Relaxed structures from a DFT study of Zr on Si's site at the double Shockley stacking fault (6,2) on (0001) in SiC (P63mc); 4H polytype

They can include metastable forms, forms that only their symmetry keeps from distorting, and reference structures, such as a clean host or a free molecule. Many lattices were held, and may come from another functional. Learned potentials proposed many of the starting structures, and made any amorphous part.

A periodic cell with the fault and a point defect at one site (144 C, 143 Si and 1 Zr atoms), relaxed in r2SCAN:
288
Lattice="9.2277 -5.3276 0 0 10.6552 0 -1.538 0.8879 30.1994" pbc="T T T"
Si 7.69 -2.665 0.008
Si 0 -0.001 0.008
Si 3.076 -0.001 0.008
Si 6.152 -0.001 0.008
Si 1.538 2.663 0.008
Si 4.614 2.663 0.008
Si 7.69 2.663 0.008
Si 0 5.327 0.008
Si 3.076 5.327 0.008
Si 6.152 5.327 0.008
Si 1.538 7.991 0.008
Si 4.614 7.99 0.008
C 4.615 -2.665 1.892
C 7.69 -2.665 1.892
C 0.001 -0.001 1.892
C 3.077 -0.001 1.892
C 6.152 -0.001 1.892
C 1.538 2.663 1.892
C 4.614 2.663 1.892
C 7.69 2.663 1.892
C 0.001 5.327 1.892
C 3.076 5.327 1.892
C 6.152 5.327 1.892
C 1.539 7.991 1.892
Si 7.69 -4.441 2.522
Si 3.077 -1.777 2.522
Si 6.152 -1.777 2.522
Si 1.539 0.887 2.523
Si 4.614 0.887 2.522
Si 7.69 0.887 2.522
Si 0.001 3.551 2.523
Si 3.076 3.551 2.522
Si 6.152 3.551 2.522
Si 1.538 6.215 2.522
Si 4.614 6.214 2.522
Si 0.001 8.878 2.522
C 7.69 -4.441 4.413
C 3.077 -1.777 4.412
C 6.153 -1.777 4.413
C 1.539 0.887 4.413
C 4.615 0.887 4.412
C 7.69 0.887 4.412
C 0.001 3.551 4.413
C 3.076 3.551 4.413
C 6.152 3.551 4.412
C 1.539 6.215 4.412
C 4.614 6.215 4.412
C 0.001 8.879 4.413
Si 4.614 -2.665 5.035
Si 7.69 -2.665 5.036
Si 0.001 -0.001 5.036
Si 3.077 -0.001 5.036
Si 6.153 0 5.035
Si 1.539 2.663 5.036
Si 4.614 2.663 5.035
Si 7.69 2.663 5.035
Si 0.001 5.328 5.036
Si 3.076 5.327 5.035
Si 6.152 5.327 5.036
Si 1.539 7.991 5.035
C 7.69 -2.664 6.92
C 0 0 6.92
C 3.077 -0.001 6.92
C 6.153 0 6.919
C 1.538 2.664 6.92
C 4.614 2.662 6.919
C 7.688 2.664 6.919
C 0 5.329 6.92
C 3.075 5.328 6.919
C 6.151 5.327 6.92
C 1.539 7.992 6.919
C 4.614 7.99 6.919
Si 6.152 -3.552 7.55
Si 1.538 -0.888 7.55
Si 4.617 -0.89 7.548
Si 7.69 -0.888 7.55
Si 3.076 1.775 7.55
Si 4.61 4.438 7.548
Si 7.689 4.439 7.55
Si 0 7.107 7.548
Si 0 1.776 7.551
Si 6.152 1.776 7.551
Si 1.538 4.44 7.55
Si 3.076 7.103 7.552
C 1.54 -0.887 9.441
C 4.622 -0.892 9.435
C 7.692 -0.887 9.44
C 0 1.776 9.443
C 3.076 1.774 9.441
C 6.152 1.776 9.445
C 1.536 4.441 9.441
C 4.606 4.435 9.435
C 7.688 4.441 9.441
C 0 7.113 9.435
C 3.076 7.104 9.445
C 6.152 7.101 9.441
Si 4.617 -2.666 10.068
Si 7.69 -2.664 10.066
Si 0 0 10.066
Si 3.087 -0.006 10.054
Si 6.155 -0.001 10.067
Si 1.538 2.664 10.066
Si 4.611 2.662 10.068
Si 7.689 2.667 10.068
Si 0 5.34 10.054
Si 3.073 5.326 10.068
Si 6.141 5.321 10.054
Si 1.539 7.995 10.068
C 3.099 -0.013 11.927
C 6.13 5.314 11.927
C 0.001 5.354 11.927
C 7.692 -2.665 11.956
C 0 0.002 11.956
C 6.159 -0.002 11.956
C 1.537 2.663 11.956
C 4.609 2.659 11.956
C 7.688 2.67 11.956
C 3.069 5.326 11.956
C 1.54 7.998 11.956
C 4.619 7.986 11.956
Si 3.085 -1.78 12.583
Si 6.155 -1.778 12.586
Si 1.57 0.87 12.553
Si 4.622 0.882 12.583
Si 7.691 0.897 12.583
Si 3.074 3.55 12.586
Si 6.144 3.547 12.583
Si 0.001 3.588 12.553
Si 1.538 6.225 12.583
Si 4.607 6.209 12.583
Si 7.658 6.197 12.553
Si 0 8.883 12.586
C 1.716 0.786 14.401
C 0.001 3.755 14.401
C 7.514 6.113 14.401
C 6.159 -1.78 14.477
C 4.648 0.878 14.475
C 7.683 0.92 14.476
C 3.071 3.548 14.477
C 6.129 3.528 14.476
C 1.547 6.248 14.476
C 4.582 6.206 14.476
C 0.001 8.886 14.477
C 3.102 8.856 14.475
Si 4.622 -0.892 15.106
Si 7.678 -0.845 15.099
Zr 0.001 1.775 15.113
Si 3.122 1.764 15.099
Si 6.153 1.775 15.107
Si 4.608 4.435 15.106
Si 7.659 4.406 15.099
Si 1.552 4.483 15.099
Si 0.001 7.111 15.106
Si 3.077 7.103 15.107
Si 6.109 7.092 15.099
Si 1.571 9.734 15.099
C 6.153 -3.552 16.997
C 1.539 -0.888 16.997
C 4.615 -0.889 16.997
C 7.691 -0.889 16.997
C 3.076 1.776 16.997
C 6.153 1.775 16.999
C 1.539 4.439 16.997
C 4.615 4.439 16.997
C 7.692 4.439 16.997
C 0.001 7.103 16.997
C 3.077 7.103 16.999
C 0.001 1.775 17.225
Si 4.613 -2.663 17.628
Si 3.077 0 17.626
Si 6.151 0 17.628
Si 4.617 2.665 17.628
Si 7.691 2.661 17.628
Si 0.001 5.327 17.626
Si 3.079 5.328 17.628
Si 6.153 5.327 17.627
Si 1.539 7.989 17.628
Si 7.675 -2.655 17.675
Si 1.555 2.672 17.675
Si 0.001 10.637 17.675
C 4.613 -2.662 19.518
C 3.075 0.001 19.516
C 6.15 0 19.518
C 4.616 2.666 19.518
C 7.692 2.661 19.518
C 0.001 5.325 19.516
C 3.079 5.328 19.518
C 6.154 5.328 19.516
C 1.538 7.988 19.518
C 7.672 -2.654 19.552
C 1.556 2.674 19.552
C 0.001 10.634 19.553
Si 4.613 0.89 20.143
Si 7.689 0.885 20.143
Si 6.155 3.551 20.143
Si 1.539 6.213 20.143
Si 4.616 6.217 20.143
Si 3.074 8.879 20.143
Si 6.142 -1.77 20.16
Si 1.54 0.887 20.155
Si 0 3.553 20.155
Si 3.087 3.557 20.16
Si 7.689 6.214 20.155
Si 0.001 8.867 20.16
C 3.074 -1.775 22.031
C 6.145 -1.772 22.042
C 1.538 0.887 22.038
C 4.612 0.889 22.031
C 7.689 0.886 22.031
C -0.001 3.553 22.038
C 3.082 3.556 22.042
C 6.153 3.552 22.031
C 1.538 6.214 22.031
C 4.614 6.216 22.031
C 7.688 6.215 22.038
C 0 8.871 22.042
Si 6.15 -3.55 22.666
Si 4.609 -0.886 22.667
Si 7.687 -0.888 22.666
Si -0.001 1.776 22.666
Si 3.077 1.777 22.666
Si 6.151 1.776 22.661
Si 1.539 4.44 22.666
Si 4.617 4.442 22.666
Si 7.69 4.437 22.665
Si 0 7.099 22.666
Si 3.075 7.104 22.661
Si 1.537 9.765 22.666
C 6.15 -3.552 24.556
C 4.611 -0.887 24.557
C 7.688 -0.888 24.556
C -0.001 1.775 24.556
C 3.076 1.776 24.556
C 6.151 1.775 24.554
C 1.538 4.439 24.556
C 4.615 4.441 24.557
C 7.689 4.438 24.556
C -0.001 7.1 24.556
C 3.075 7.103 24.554
C 1.537 9.766 24.556
Si 6.15 -1.776 25.179
Si 1.538 0.887 25.179
Si 4.613 0.888 25.179
Si 7.689 0.887 25.179
Si -0.001 3.551 25.179
Si 3.077 3.552 25.179
Si 6.152 3.551 25.179
Si 1.538 6.215 25.179
Si 4.613 6.216 25.179
Si 7.689 6.215 25.179
Si -0.001 8.877 25.178
Si 3.075 8.879 25.179
C 6.151 -1.776 27.063
C 1.538 0.887 27.063
C 4.614 0.887 27.063
C 7.689 0.887 27.064
C 0 3.551 27.063
C 3.076 3.551 27.063
C 6.151 3.551 27.063
C 1.538 6.215 27.064
C 4.613 6.215 27.064
C 7.689 6.215 27.063
C -0.001 8.878 27.063
C 3.075 8.878 27.063
Si 4.613 -2.664 27.694
Si 7.689 -2.665 27.693
Si 3.076 -0.001 27.694
Si 6.151 -0.001 27.694
Si 1.538 2.663 27.693
Si 4.614 2.663 27.694
Si 7.689 2.663 27.694
Si -0.001 5.327 27.694
Si 3.075 5.327 27.694
Si 6.151 5.327 27.694
Si 1.537 7.99 27.694
Si -0.001 10.654 27.693
C 4.614 -2.665 29.584
C 7.69 -2.665 29.584
C 0 -0.001 29.584
C 3.076 -0.001 29.584
C 6.152 -0.001 29.584
C 1.538 2.663 29.584
C 4.614 2.663 29.584
C 7.69 2.663 29.584
C 0 5.327 29.584
C 3.076 5.327 29.584
C 6.152 5.327 29.584
C 1.538 7.99 29.584

A periodic cell with the fault and a point defect at one site (144 C, 143 Si and 1 Zr atoms), relaxed in r2SCAN:
288
Lattice="9.2277 -5.3276 0 0 10.6552 0 -1.538 0.8879 30.1994" pbc="T T T"
Si 4.614 -2.665 0.011
Si 7.69 -2.665 0.011
Si 0 -0.001 0.011
Si 3.076 -0.001 0.01
Si 6.152 -0.001 0.011
Si 1.538 2.663 0.011
Si 4.614 2.663 0.01
Si 7.69 2.663 0.011
Si 0 5.327 0.011
Si 3.076 5.327 0.011
Si 6.152 5.327 0.011
Si 1.538 7.991 0.011
C 4.615 -2.665 1.896
C 7.691 -2.665 1.895
C 0.001 -0.001 1.895
C 3.077 -0.001 1.895
C 6.153 -0.001 1.895
C 1.539 2.663 1.895
C 4.615 2.663 1.895
C 7.69 2.663 1.895
C 0.001 5.326 1.895
C 3.077 5.326 1.895
C 6.153 5.326 1.895
C 1.539 7.99 1.895
Si 7.691 -4.441 2.525
Si 3.077 -1.777 2.526
Si 6.153 -1.777 2.525
Si 1.539 0.887 2.525
Si 4.615 0.887 2.525
Si 7.691 0.887 2.525
Si 0.001 3.55 2.526
Si 3.077 3.55 2.525
Si 6.153 3.55 2.526
Si 1.539 6.214 2.525
Si 4.615 6.214 2.525
Si 0.001 8.878 2.525
C 7.691 -4.441 4.415
C 3.077 -1.777 4.416
C 6.153 -1.777 4.416
C 1.539 0.887 4.416
C 4.615 0.887 4.415
C 7.691 0.887 4.416
C 0.001 3.55 4.416
C 3.077 3.55 4.416
C 6.153 3.55 4.416
C 1.539 6.214 4.415
C 4.615 6.214 4.416
C 0.001 8.878 4.416
Si 4.615 -2.665 5.039
Si 7.691 -2.665 5.038
Si 0.001 -0.001 5.039
Si 3.077 -0.001 5.038
Si 6.153 -0.001 5.039
Si 1.539 2.663 5.039
Si 4.615 2.662 5.038
Si 7.691 2.663 5.039
Si 0.001 5.327 5.038
Si 3.077 5.327 5.038
Si 6.153 5.326 5.039
Si 1.539 7.99 5.039
C 4.614 -2.665 6.923
C 7.69 -2.665 6.922
C 0 -0.001 6.922
C 3.077 0 6.922
C 6.152 -0.001 6.923
C 1.539 2.663 6.923
C 4.614 2.663 6.922
C 7.69 2.663 6.923
C 0.001 5.327 6.922
C 3.076 5.327 6.922
C 6.152 5.327 6.923
C 1.539 7.991 6.923
Si 6.152 -3.552 7.554
Si 1.539 -0.888 7.552
Si 4.615 -0.889 7.553
Si 7.691 -0.889 7.551
Si 0.001 1.775 7.553
Si 3.076 1.775 7.553
Si 6.153 1.775 7.553
Si 1.539 4.439 7.553
Si 4.614 4.439 7.552
Si 7.69 4.439 7.553
Si 0 7.103 7.554
Si 3.077 7.103 7.554
C 6.152 -3.553 9.445
C 1.539 -0.886 9.441
C 4.615 -0.889 9.445
C 7.692 -0.89 9.44
C 0.001 1.775 9.444
C 3.076 1.775 9.444
C 6.153 1.775 9.445
C 1.539 4.439 9.444
C 4.613 4.438 9.441
C 7.69 4.439 9.445
C 0.001 7.104 9.445
C 3.077 7.104 9.445
Si 4.615 -2.664 10.07
Si 7.691 -2.664 10.067
Si 0.001 0 10.067
Si 3.077 -0.001 10.067
Si 6.156 -0.003 10.065
Si 1.539 2.663 10.068
Si 4.615 2.663 10.067
Si 7.691 2.663 10.07
Si 0.001 5.327 10.067
Si 3.077 5.327 10.067
Si 6.149 5.325 10.065
Si 1.539 7.995 10.065
C 6.161 -0.005 11.947
C 6.145 5.323 11.948
C 1.539 8 11.948
C 4.615 -2.664 11.958
C 7.691 -2.666 11.952
C 0 0 11.952
C 3.078 0 11.952
C 1.539 2.663 11.955
C 4.615 2.662 11.952
C 7.691 2.663 11.958
C 0.003 5.328 11.952
C 3.075 5.328 11.952
Si 3.077 -1.773 12.582
Si 6.156 -1.778 12.582
Si 1.539 0.887 12.58
Si 4.626 0.881 12.567
Si 7.694 0.886 12.582
Si 6.15 3.549 12.582
Si 0.001 3.551 12.58
Si 3.077 3.551 12.58
Si 1.539 6.227 12.567
Si 4.612 6.214 12.582
Si 7.68 6.209 12.567
Si 0.001 8.882 12.582
C 4.638 0.874 14.441
C 1.539 6.242 14.441
C 7.668 6.202 14.441
C 3.079 -1.769 14.472
C 6.158 -1.781 14.471
C 1.539 0.889 14.471
C 7.698 0.886 14.471
C 6.148 3.546 14.472
C 0.003 3.551 14.471
C 3.076 3.55 14.471
C 4.608 6.213 14.472
C -0.001 8.886 14.472
Si 1.539 -0.885 15.101
Si 4.624 -0.893 15.097
Si 7.694 -0.89 15.101
Si -0.031 1.757 15.067
Si 3.109 1.757 15.066
Si 6.161 1.77 15.097
Si 4.612 4.438 15.101
Si 7.682 4.435 15.097
Si 1.539 4.476 15.067
Si 0.002 7.113 15.097
Si 3.076 7.113 15.097
Si 6.145 7.098 15.097
C -0.176 1.674 16.915
C 3.253 1.673 16.915
C 1.539 4.643 16.915
C 1.539 -0.881 16.992
C 4.639 -0.912 16.99
C 7.697 -0.892 16.992
C 6.185 1.766 16.99
C 4.609 4.436 16.992
C 7.666 4.416 16.99
C -0.007 7.136 16.99
C 3.084 7.136 16.99
C 6.12 7.094 16.99
Si 4.615 -2.664 17.621
Si 7.646 -2.675 17.614
Si 3.109 -0.033 17.613
Si 6.16 -0.004 17.62
Zr 1.539 2.663 17.627
Si 4.659 2.652 17.613
Si 7.691 2.664 17.621
Si 6.145 5.323 17.62
Si -0.012 5.371 17.614
Si 3.089 5.371 17.613
Si 1.539 7.999 17.62
Si -0.031 10.622 17.614
C 4.614 -2.664 19.513
C 7.691 -2.664 19.512
C 0.001 0 19.512
C 3.076 0 19.511
C 6.152 0 19.511
C 4.614 2.664 19.511
C 7.69 2.663 19.513
C 0.001 5.327 19.512
C 3.076 5.327 19.511
C 6.152 5.327 19.511
C 1.538 7.991 19.511
C 1.539 2.663 19.739
Si 7.69 -4.44 20.14
Si 6.15 -1.775 20.142
Si 4.614 0.888 20.14
Si 7.688 0.888 20.142
Si 6.154 3.553 20.142
Si 1.538 6.215 20.14
Si 4.616 6.216 20.142
Si 0.001 8.877 20.142
Si 3.076 8.877 20.142
Si 1.538 0.869 20.188
Si -0.015 3.561 20.189
Si 3.092 3.561 20.188
C 7.69 -4.439 22.029
C 6.149 -1.773 22.03
C 4.612 0.889 22.029
C 7.686 0.889 22.03
C 6.153 3.554 22.03
C 1.537 6.214 22.029
C 4.616 6.216 22.03
C 0 8.877 22.03
C 3.074 8.877 22.03
C 1.538 0.867 22.066
C -0.019 3.562 22.066
C 3.094 3.562 22.066
Si 6.152 -3.549 22.661
Si 4.611 -0.888 22.661
Si 7.678 -0.881 22.679
Si -0.002 1.775 22.673
Si 3.077 1.775 22.673
Si 6.15 1.778 22.661
Si 1.538 4.442 22.673
Si 4.624 4.446 22.678
Si 7.692 4.44 22.661
Si -0.002 7.102 22.662
Si 3.077 7.102 22.661
Si 1.537 9.755 22.678
C 6.152 -3.55 24.555
C 4.611 -0.888 24.555
C 7.683 -0.884 24.566
C -0.001 1.776 24.562
C 3.076 1.775 24.561
C 6.15 1.778 24.555
C 1.537 4.441 24.561
C 4.62 4.443 24.565
C 7.691 4.44 24.555
C -0.002 7.102 24.555
C 3.076 7.102 24.555
C 1.537 9.76 24.565
Si 7.689 -4.44 25.181
Si 6.148 -1.775 25.183
Si 1.538 0.885 25.182
Si 4.614 0.888 25.181
Si 7.687 0.89 25.183
Si -0.003 3.553 25.182
Si 3.078 3.553 25.182
Si 6.154 3.552 25.183
Si 1.538 6.216 25.181
Si 4.616 6.218 25.183
Si -0.001 8.876 25.183
Si 3.076 8.876 25.183
C 3.077 -1.777 27.067
C 6.15 -1.777 27.067
C 1.538 0.887 27.066
C 4.614 0.887 27.065
C 7.689 0.889 27.067
C -0.001 3.552 27.066
C 3.076 3.552 27.066
C 6.153 3.551 27.067
C 1.538 6.216 27.066
C 4.614 6.216 27.067
C 7.689 6.215 27.066
C -0.001 8.878 27.067
Si 4.614 -2.664 27.699
Si 7.689 -2.664 27.696
Si 0 -0.001 27.696
Si 3.076 -0.001 27.696
Si 6.152 -0.001 27.697
Si 1.538 2.663 27.696
Si 4.614 2.663 27.696
Si 7.69 2.663 27.699
Si 0 5.328 27.696
Si 3.076 5.328 27.696
Si 6.151 5.327 27.697
Si 1.538 7.991 27.697
C 4.614 -2.665 29.589
C 7.69 -2.665 29.587
C 0 -0.001 29.587
C 3.076 -0.001 29.587
C 6.152 -0.001 29.587
C 1.538 2.663 29.587
C 4.614 2.663 29.587
C 7.69 2.663 29.589
C 0 5.327 29.587
C 3.076 5.327 29.587
C 6.152 5.327 29.587
C 1.538 7.991 29.587

A periodic cell with the fault and a point defect at one site (144 C, 143 Si and 1 Zr atoms), relaxed in r2SCAN:
288
Lattice="9.2277 -5.3276 0 0 10.6552 0 -1.538 0.8879 30.1994" pbc="T T T"
Si 4.614 -2.664 0.004
Si 7.69 -2.664 0.005
Si 0 0 0.005
Si 3.076 0 0.005
Si 6.151 -0.001 0.004
Si 1.538 2.663 0.005
Si 4.614 2.663 0.005
Si 7.69 2.664 0.004
Si 0 5.327 0.004
Si 3.076 5.327 0.004
Si 6.152 5.327 0.004
Si 1.538 7.991 0.005
C 4.614 -2.664 1.888
C 7.69 -2.665 1.889
C 0 -0.001 1.89
C 3.076 -0.001 1.89
C 6.152 -0.001 1.888
C 1.538 2.663 1.89
C 4.614 2.663 1.889
C 7.69 2.664 1.888
C 0 5.327 1.888
C 3.076 5.327 1.888
C 6.152 5.327 1.888
C 1.538 7.991 1.889
Si 7.69 -4.44 2.52
Si 3.076 -1.776 2.52
Si 6.152 -1.777 2.519
Si 1.538 0.887 2.521
Si 4.614 0.887 2.52
Si 7.69 0.887 2.516
Si 0 3.551 2.52
Si 3.076 3.551 2.52
Si 6.152 3.551 2.519
Si 1.538 6.215 2.519
Si 4.614 6.215 2.516
Si 0 8.879 2.52
C 7.689 -4.44 4.411
C 3.076 -1.776 4.411
C 6.152 -1.776 4.409
C 1.538 0.887 4.412
C 4.614 0.888 4.411
C 7.689 0.888 4.404
C 0 3.551 4.411
C 3.076 3.552 4.411
C 6.151 3.551 4.409
C 1.538 6.216 4.409
C 4.613 6.215 4.404
C 0 8.879 4.411
Si 7.689 -2.664 5.034
Si -0.001 -0.001 5.034
Si 3.076 -0.001 5.034
Si 6.154 0 5.03
Si 1.537 2.664 5.034
Si 4.614 2.664 5.034
Si 7.689 2.661 5.03
Si -0.002 5.329 5.03
Si 3.077 5.329 5.03
Si 6.149 5.328 5.03
Si 1.538 7.991 5.034
Si 4.614 7.989 5.03
C 7.689 -2.664 6.919
C 3.077 -0.001 6.92
C 6.156 0 6.913
C 1.537 2.667 6.92
C 4.613 2.664 6.919
C 7.687 2.659 6.913
C -0.004 5.332 6.913
C 3.078 5.332 6.913
C 6.146 5.328 6.913
C 1.537 7.991 6.919
C 4.615 7.987 6.913
C -0.004 10.654 6.92
Si 4.624 -0.894 7.536
Si 7.692 -0.888 7.55
Si -0.002 1.776 7.55
Si 3.076 1.776 7.55
Si 6.15 1.773 7.55
Si 4.61 4.44 7.55
Si 7.678 4.433 7.536
Si 1.537 4.452 7.536
Si -0.002 7.106 7.55
Si 3.077 7.106 7.55
Si 6.152 7.101 7.55
Si 1.537 9.766 7.55
C 1.537 -0.887 9.445
C 4.637 -0.902 9.415
C 7.696 -0.889 9.444
C 0.001 1.775 9.445
C 3.074 1.775 9.445
C 6.147 1.77 9.444
C 4.606 4.439 9.444
C 7.666 4.426 9.415
C 1.537 4.467 9.415
C -0.004 7.11 9.444
C 3.078 7.11 9.444
C 6.156 7.098 9.444
Si 3.108 -0.019 10.039
Si 1.537 2.701 10.039
Si -0.033 10.636 10.039
Si 4.622 -2.668 10.069
Si 7.692 -2.666 10.071
Si 6.159 -0.006 10.069
Si 4.611 2.662 10.072
Si 7.68 2.659 10.069
Si 0 5.337 10.069
Si 3.074 5.337 10.069
Si 6.143 5.322 10.069
Si 1.537 7.994 10.072
C 3.253 -0.103 11.887
C 1.538 2.868 11.887
C -0.177 10.552 11.887
C 7.696 -2.668 11.961
C 6.184 -0.01 11.961
C 7.665 2.64 11.961
C 4.607 2.66 11.962
C 6.119 5.318 11.961
C -0.008 5.36 11.961
C 3.084 5.36 11.961
C 1.538 7.998 11.962
C 4.639 7.967 11.961
Si 6.159 -1.781 12.591
Zr 1.538 0.887 12.598
Si 4.658 0.876 12.585
Si 7.69 0.887 12.593
Si 6.144 3.547 12.592
Si -0.013 3.595 12.585
Si 3.088 3.595 12.585
Si 1.538 6.223 12.592
Si 4.614 6.215 12.593
Si 7.645 6.204 12.585
Si -0.032 8.846 12.585
Si 3.108 8.846 12.585
C 7.69 -4.44 14.483
C 3.076 -1.776 14.483
C 6.152 -1.776 14.482
C 4.614 0.888 14.483
C 7.69 0.887 14.485
C 0 3.551 14.483
C 3.076 3.551 14.483
C 6.152 3.551 14.482
C 1.538 6.215 14.482
C 4.614 6.215 14.485
C 0.001 8.879 14.483
C 1.538 0.887 14.711
Si 6.15 -3.551 15.113
Si 4.614 -0.888 15.112
Si 7.688 -0.888 15.114
Si 6.154 1.777 15.114
Si 1.538 4.439 15.112
Si 4.616 4.44 15.114
Si 7.69 4.439 15.112
Si 0.001 7.101 15.114
Si 3.076 7.101 15.114
Si -0.016 1.785 15.16
Si 3.092 1.785 15.16
Si 1.538 9.748 15.16
C 6.151 -3.55 17.003
C 4.613 -0.888 17.001
C 7.688 -0.888 17.003
C -0.017 1.786 17.038
C 3.095 1.785 17.038
C 6.155 1.777 17.003
C 1.539 4.437 17.001
C 4.618 4.439 17.003
C 7.692 4.44 17.001
C 0.002 7.1 17.003
C 3.076 7.1 17.003
C 1.539 9.745 17.038
Si 7.68 -2.658 17.646
Si 3.079 -0.002 17.641
Si 6.151 0.001 17.629
Si 1.539 2.665 17.641
Si 4.626 2.669 17.647
Si 7.693 2.663 17.629
Si 0 5.324 17.629
Si 3.078 5.324 17.629
Si 6.154 5.329 17.629
Si 1.539 7.978 17.647
Si 4.612 7.991 17.629
Si -0.001 10.653 17.641
C 4.613 -2.664 19.517
C 7.684 -2.661 19.529
C 3.078 -0.001 19.525
C 6.151 0 19.517
C 1.539 2.664 19.525
C 4.621 2.667 19.529
C 7.692 2.663 19.517
C 0 5.325 19.517
C 3.077 5.325 19.517
C 6.154 5.328 19.517
C 1.539 7.983 19.529
C 0 10.654 19.525
Si 7.689 -4.439 20.147
Si 6.148 -1.774 20.148
Si 1.538 0.887 20.147
Si 4.616 0.889 20.147
Si 7.69 0.887 20.142
Si -0.002 3.552 20.147
Si 3.078 3.552 20.147
Si 6.157 3.553 20.148
Si 1.538 6.21 20.148
Si 4.614 6.215 20.142
Si 0.001 8.877 20.147
Si 3.076 8.877 20.147
C 7.689 -4.439 22.032
C 3.076 -1.777 22.032
C 6.149 -1.775 22.032
C 1.538 0.888 22.032
C 4.614 0.888 22.032
C 7.689 0.888 22.029
C -0.001 3.552 22.032
C 3.076 3.552 22.032
C 6.154 3.553 22.033
C 1.538 6.213 22.033
C 4.614 6.215 22.029
C 0 8.879 22.032
Si 6.151 -3.551 22.661
Si 1.538 -0.888 22.661
Si 4.612 -0.887 22.663
Si 7.688 -0.888 22.661
Si -0.001 1.776 22.661
Si 3.076 1.776 22.661
Si 6.152 1.776 22.661
Si 1.538 4.438 22.663
Si 4.614 4.44 22.661
Si 7.69 4.44 22.663
Si 0 7.102 22.661
Si 3.075 7.102 22.661
C 6.151 -3.552 24.552
C 1.537 -0.888 24.552
C 4.613 -0.888 24.553
C 7.689 -0.888 24.552
C -0.001 1.776 24.552
C 3.076 1.776 24.552
C 6.152 1.776 24.552
C 1.537 4.439 24.553
C 4.614 4.44 24.552
C 7.69 4.44 24.553
C -0.001 7.103 24.552
C 3.075 7.103 24.552
Si 7.689 -4.44 25.175
Si 3.075 -1.776 25.175
Si 6.151 -1.776 25.175
Si 1.538 0.888 25.175
Si 4.614 0.888 25.175
Si 7.689 0.888 25.175
Si -0.001 3.552 25.175
Si 3.076 3.552 25.175
Si 6.152 3.552 25.175
Si 1.538 6.215 25.175
Si 4.614 6.215 25.175
Si 0 8.879 25.175
C 7.689 -4.44 27.06
C 3.075 -1.776 27.06
C 6.152 -1.776 27.06
C 1.538 0.888 27.06
C 4.614 0.888 27.06
C 7.689 0.888 27.06
C -0.001 3.551 27.06
C 3.076 3.552 27.06
C 6.152 3.552 27.06
C 1.538 6.215 27.06
C 4.614 6.215 27.06
C 0 8.879 27.06
Si 4.614 -2.664 27.69
Si 7.689 -2.664 27.691
Si 0 0 27.69
Si 3.076 0 27.69
Si 6.151 0 27.69
Si 1.538 2.664 27.69
Si 4.614 2.664 27.691
Si 7.69 2.664 27.69
Si 0 5.327 27.69
Si 3.076 5.327 27.69
Si 6.152 5.328 27.69
Si 1.538 7.991 27.69
C 4.614 -2.664 29.581
C 7.69 -2.664 29.581
C 0 0 29.581
C 3.076 0 29.58
C 6.152 0 29.581
C 1.538 2.663 29.581
C 4.614 2.664 29.581
C 7.69 2.663 29.581
C 0 5.327 29.58
C 3.076 5.327 29.581
C 6.152 5.327 29.581
C 1.538 7.991 29.581
